Relaxed surfaces of CoNi4Te8 (P-3m1)

Miller indices refer to the conventional cell with roughly a = 7.8 Å, c = 5.4 Å. A slab's termination, or an adsorbate's site, needn't be the most stable one. Unless it was free, the lattice is the bulk crystal's, which may come from another functional.

A (0001) slab (4 Co, 16 Ni and 32 Te atoms), relaxed in r2SCAN:
52
Lattice="7.7767 0 0 0 13.4697 0 0 0 25.1522" pbc="T T F"
Ni 0 0.003 7.454
Te 1.898 1.101 8.468
Te 5.879 1.101 8.468
Te 0 11.278 8.465
Te 0 4.51 8.609
Te 3.888 4.534 8.592
Te 1.985 7.828 8.587
Te 5.792 7.828 8.587
Te 3.888 11.202 8.566
Ni 3.888 13.459 9.809
Ni 1.953 3.365 9.859
Ni 5.823 3.365 9.859
Co 3.888 6.734 9.935
Ni 0 6.77 9.896
Ni 1.935 10.091 9.853
Ni 5.842 10.091 9.853
Co 0 13.464 9.97
Te 3.888 2.221 11.084
Te 0 9.003 11.1
Te 1.956 12.338 11.143
Te 5.821 12.338 11.143
Te 0 2.249 11.16
Te 1.945 5.617 11.178
Te 5.832 5.617 11.178
Te 3.888 8.979 11.164
Ni 3.888 6.77 12.59
Ni 0 13.434 12.562
Te 1.944 1.118 13.975
Te 5.833 1.118 13.975
Te 3.888 4.486 13.992
Te 1.933 7.867 14.009
Te 5.844 7.867 14.009
Te 0 11.225 13.988
Te 0 4.514 14.068
Te 3.888 11.201 14.052
Co 0 0.001 15.217
Co 3.888 6.74 15.182
Ni 1.935 3.37 15.293
Ni 5.842 3.37 15.293
Ni 0 6.746 15.344
Ni 1.954 10.113 15.3
Ni 5.823 10.113 15.3
Ni 3.888 13.435 15.256
Te 3.888 2.225 16.543
Te 0 2.201 16.56
Te 0 9.002 16.586
Te 1.904 12.377 16.565
Te 5.873 12.377 16.565
Te 1.99 5.633 16.684
Te 5.786 5.633 16.684
Te 3.888 8.926 16.687
Ni 3.888 6.731 17.699

A (0001) slab (2 Co, 8 Ni and 16 Te atoms), relaxed in r2SCAN with the first 13 atoms held:
26
Lattice="7.7767 0 0 -3.8884 6.7348 0 0 0 23.7281" pbc="T T F"
Te 0 2.221 9.728
Te 3.888 2.245 9.67
Te -1.965 5.624 9.728
Te 1.965 5.624 9.728
Ni 0 0 11.152
Te 1.923 1.11 12.576
Te 5.853 1.11 12.576
Te 0 4.49 12.634
Te 3.888 4.514 12.576
Co 0 0 13.875
Ni 3.888 0 13.875
Ni -1.944 3.367 13.875
Ni 1.944 3.367 13.875
Te 1.906 1.1 7.148
Te 5.871 1.1 7.148
Te 3.888 4.534 7.148
Te 0 4.49 7.182
Co 0 0 8.463
Ni 3.888 0.03 8.452
Ni 1.97 3.352 8.452
Ni 5.806 3.352 8.452
Te 3.888 2.245 15.125
Te 0 2.211 15.281
Te -1.974 5.629 15.281
Te 1.974 5.629 15.281
Ni 0 0 16.322

A (01-11) slab (3 Co, 12 Ni and 24 Te atoms), relaxed in r2SCAN with the first 13 atoms held:
39
Lattice="7.7767 0 0 -3.8884 8.6613 0 0 0 25.4479" pbc="T T F"
Te -1.923 5.169 11.365
Te 1.923 5.169 11.365
Co 0 6.849 11.677
Ni 3.888 6.849 11.677
Te -1.923 8.529 11.989
Te 1.923 8.529 11.989
Te 3.888 2.522 13.505
Te 0 2.577 13.535
Ni 1.944 4.23 13.794
Ni 5.833 4.23 13.794
Ni 0 8.561 13.794
Te 0 5.939 14.083
Te 3.888 5.884 14.053
Te 1.951 1.83 7.175
Te 5.826 1.83 7.175
Co 0 3.311 7.745
Te -1.885 4.957 7.694
Te 1.885 4.957 7.694
Ni 3.888 3.378 7.773
Te 0 7.741 9.222
Te 3.888 7.819 9.267
Ni 1.976 0.832 9.607
Ni 5.801 0.832 9.607
Ni 0 5.106 9.606
Te 0 2.445 9.999
Te 3.888 2.418 10.06
Te -1.934 8.622 15.565
Te 1.934 8.622 15.565
Ni 0 1.611 15.899
Co 3.888 1.604 15.915
Te 1.942 3.342 16.242
Te 5.835 3.342 16.242
Ni 3.888 3.667 17.616
Te 0 6.189 17.88
Ni -1.955 7.735 17.913
Ni 1.955 7.735 17.913
Te 0 0.699 18.321
Te 3.888 0.743 18.347
Te 3.888 6.056 18.283

A (01-12) slab (5 Co, 20 Ni and 40 Te atoms), relaxed in r2SCAN with the first 26 atoms held:
65
Lattice="7.7767 0 0 0 14.529 0 0 0 27.6706" pbc="T T F"
Te 1.965 8.81 11.391
Te 5.812 8.81 11.391
Te 3.888 0.425 11.647
Te 0 0.469 11.691
Ni 0 3.062 12.179
Ni 0 10.327 12.179
Co 3.888 10.327 12.179
Te 0 5.655 12.667
Te 3.888 5.699 12.711
Te 1.965 11.843 12.967
Te 5.812 11.843 12.967
Ni 1.944 7.205 13.441
Ni 5.833 7.205 13.441
Te 1.923 2.566 13.915
Te 5.853 2.566 13.915
Te 0 8.711 14.171
Te 3.888 8.755 14.216
Co 0 4.083 14.703
Ni 3.888 4.083 14.703
Ni 3.888 11.347 14.703
Te 3.888 13.94 15.191
Te 0 13.984 15.236
Te 1.923 5.599 15.492
Te 5.853 5.599 15.492
Ni 1.944 0.961 15.966
Ni 5.833 0.961 15.966
Ni 0 1.387 7.499
Te 0 3.822 7.595
Te 3.888 3.757 7.719
Ni 1.956 5.202 8.586
Ni 5.821 5.202 8.586
Te 3.888 6.928 8.639
Te 1.895 0.567 8.808
Te 5.882 0.567 8.808
Te 0 6.69 9.122
Ni 3.888 2.066 9.678
Co 0 2.133 9.819
Ni 3.888 9.063 9.922
Te 3.888 11.721 10.027
Te 0 11.938 10.158
Te 1.964 3.591 10.524
Te 5.813 3.591 10.524
Ni 1.961 13.437 10.878
Ni 5.816 13.437 10.878
Te 1.949 10.898 16.414
Te 5.827 10.898 16.414
Te 3.888 2.482 16.727
Te 0 2.533 16.774
Ni 0 5.163 17.201
Ni 0 12.415 17.21
Co 3.888 12.361 17.18
Te 3.888 7.842 17.507
Te 0 7.826 17.572
Te 1.996 13.888 18.011
Te 5.781 13.888 18.011
Ni 1.989 9.251 18.388
Ni 5.787 9.251 18.388
Te 1.881 4.75 19.071
Te 5.896 4.75 19.071
Te 0 10.745 19.208
Te 3.888 10.797 19.225
Ni 3.888 6.286 19.435
Co 0 6.35 19.493
Te 1.957 7.606 20.443
Te 5.82 7.606 20.443

A (02-21) slab (8 Co, 32 Ni and 64 Te atoms), relaxed in r2SCAN:
104
Lattice="13.3834 0 0 4.5188 14.8825 0 0 0 25.7165" pbc="T T F"
Te 3.527 0.894 7.99
Te 15.301 7.533 8.227
Te 9.895 11.222 8.248
Te 10.94 14.872 8.215
Te 13.311 0.085 8.272
Te 8.681 7.346 8.267
Te 16.51 11.244 8.256
Te 7.562 3.762 8.39
Te 14.294 3.81 8.39
Te 6.783 12.073 8.605
Te 10.176 0.997 8.733
Ni 14.483 9.841 8.729
Te 13.521 12.198 8.702
Co 8.887 13.476 8.679
Ni 15.726 13.558 8.741
Ni 5.52 2.305 8.848
Ni 12.305 2.366 8.781
Te 11.208 4.696 8.79
Ni 13.343 6.089 8.791
Te 5.725 8.363 8.819
Te 12.366 8.433 8.793
Ni 7.887 9.721 8.828
Te 4.534 4.66 8.857
Co 6.663 6.023 8.905
Ni 6.67 14.418 9.576
Ni 11.12 12.866 9.953
Ni 8.895 5.373 10.079
Te 8.767 13.616 11.123
Te 14.422 9.866 11.214
Te 15.546 13.558 11.214
Ni 9.989 1.025 11.321
Te 5.39 2.33 11.323
Te 12.172 2.417 11.254
Te 6.616 6.086 11.327
Te 13.283 6.11 11.275
Te 7.705 9.884 11.276
Ni 6.625 12.211 11.327
Co 13.387 12.195 11.335
Ni 12.242 8.48 11.398
Ni 4.438 4.693 11.495
Co 11.136 4.746 11.456
Ni 5.599 8.479 11.455
Ni 3.223 1.03 11.588
Te 4.48 10.821 11.648
Te 11.224 10.856 11.611
Te 12.334 14.515 11.552
Te 2.238 3.361 11.734
Te 8.988 3.367 11.728
Te 3.441 7.068 11.736
Te 10.079 7.07 11.66
Te 5.517 14.607 11.764
Ni 15.591 11.53 12.835
Ni 13.349 4.065 12.882
Te 10.039 0.988 13.952
Te 12.116 8.527 13.98
Te 6.568 12.228 13.989
Te 13.319 12.234 13.983
Te 4.332 4.739 14.105
Te 11.076 4.774 14.068
Te 5.477 8.525 14.057
Ni 12.333 14.565 14.129
Te 3.223 1.08 14.165
Ni 11.118 10.902 14.221
Ni 3.314 7.115 14.319
Ni 9.957 7.116 14.261
Co 4.42 10.848 14.26
Co 2.169 3.4 14.382
Ni 8.931 3.383 14.39
Te 7.851 5.711 14.441
Te 8.94 9.509 14.39
Te 15.657 9.484 14.442
Te 10.166 13.265 14.393
Ni 5.568 14.57 14.396
Te 13.394 2.037 14.502
Te 14.518 5.729 14.503
Te 16.768 13.178 14.463
Te 6.79 1.979 14.593
Ni 6.661 10.222 15.638
Ni 4.437 2.729 15.763
Ni 8.887 1.177 16.141
Co 8.894 9.572 16.811
Ni 7.669 5.874 16.889
Te 3.19 7.162 16.924
Te 9.831 7.232 16.897
Ni 15.597 9.506 16.925
Te 4.349 10.899 16.926
Te 11.023 10.935 16.859
Ni 16.635 13.228 16.936
Ni 10.037 13.29 16.869
Ni 13.214 2.037 16.976
Co 6.669 2.119 17.038
Te 2.035 3.397 17.015
Ni 14.457 5.753 16.988
Te 5.38 14.598 16.983
Te 8.773 3.522 17.112
Te 7.994 11.833 17.327
Te 14.646 11.785 17.326
Te 11.11 0.627 17.445
Te 6.875 8.249 17.45
Te 4.616 0.723 17.502
Te 5.661 4.373 17.469
Te 12.43 4.351 17.461
Te 13.639 8.061 17.49
Te 12.029 14.701 17.726
